Relaxed crystal structures

RbCaPO4 (P21/m), relaxed in r2SCAN:
{"group": "P2_1/m", "cell": {"a": 5.566, "b": 5.644, "c": 7.438, "beta": 107.2}, "sites": [["Rb", "2e", 0.1965, 0.25, 0.4316], ["Ca", "2e", 0.278, 0.25, 0.9596], ["P", "2e", 0.7292, 0.25, 0.835], ["O", "2e", 0.897, 0.25, 0.7037], ["O", "2e", 0.9001, 0.25, 0.041], ["O", "4f", 0.4473, 0.5315, 0.1955]]}

BaSrSiO4 (P21/m), relaxed in r2SCAN:
{"group": "P2_1/m", "cell": {"a": 5.589, "b": 5.797, "c": 7.3, "beta": 109.53}, "sites": [["Ba", "2e", 0.1864, 0.25, 0.4212], ["Sr", "2e", 0.3058, 0.25, 0.974], ["Si", "2e", 0.7273, 0.25, 0.8012], ["O", "2e", 0.8802, 0.25, 0.0357], ["O", "2e", 0.9228, 0.25, 0.6768], ["O", "4f", 0.4606, 0.5249, 0.2514]]}

CsSrPO4 (P21/m), relaxed in r2SCAN:
{"group": "P2_1/m", "cell": {"a": 5.88, "b": 5.787, "c": 7.976, "beta": 107.26}, "sites": [["Cs", "2e", 0.2034, 0.25, 0.4323], ["Sr", "2e", 0.268, 0.25, 0.9572], ["P", "2e", 0.7168, 0.25, 0.8334], ["O", "2e", 0.875, 0.25, 0.0276], ["O", "2e", 0.8774, 0.25, 0.7119], ["O", "4f", 0.4479, 0.5352, 0.197]]}

CsCaPO4 (P21/m), relaxed in r2SCAN:
{"group": "P2_1/m", "cell": {"a": 5.59, "b": 5.738, "c": 7.899, "beta": 108.23}, "sites": [["Cs", "2e", 0.1991, 0.25, 0.4306], ["Ca", "2e", 0.2775, 0.25, 0.9626], ["P", "2e", 0.7262, 0.25, 0.8465], ["O", "2e", 0.8873, 0.25, 0.72], ["O", "2e", 0.9045, 0.25, 0.0404], ["O", "4f", 0.45, 0.5347, 0.1814]]}

CsBaPO4 (P21/m), relaxed in r2SCAN:
{"group": "P2_1/m", "cell": {"a": 6.177, "b": 5.785, "c": 8.19, "beta": 103.03}, "sites": [["Cs", "2e", 0.2271, 0.25, 0.4548], ["Ba", "2e", 0.2621, 0.25, 0.9562], ["P", "2e", 0.7168, 0.25, 0.8152], ["O", "2e", 0.8431, 0.25, 0.0029], ["O", "2e", 0.8861, 0.25, 0.7028], ["O", "4f", 0.4349, 0.5339, 0.2152]]}

RbCaPS4 (P21/m), relaxed in r2SCAN:
{"group": "P2_1/m", "cell": {"a": 6.47, "b": 6.691, "c": 8.927, "beta": 108.02}, "sites": [["Rb", "2e", 0.2274, 0.25, 0.4324], ["Ca", "2e", 0.267, 0.25, 0.9527], ["P", "2e", 0.7065, 0.25, 0.8245], ["S", "2e", 0.8946, 0.25, 0.6786], ["S", "2e", 0.8923, 0.25, 0.0552], ["S", "4f", 0.4962, 0.5068, 0.2162]]}
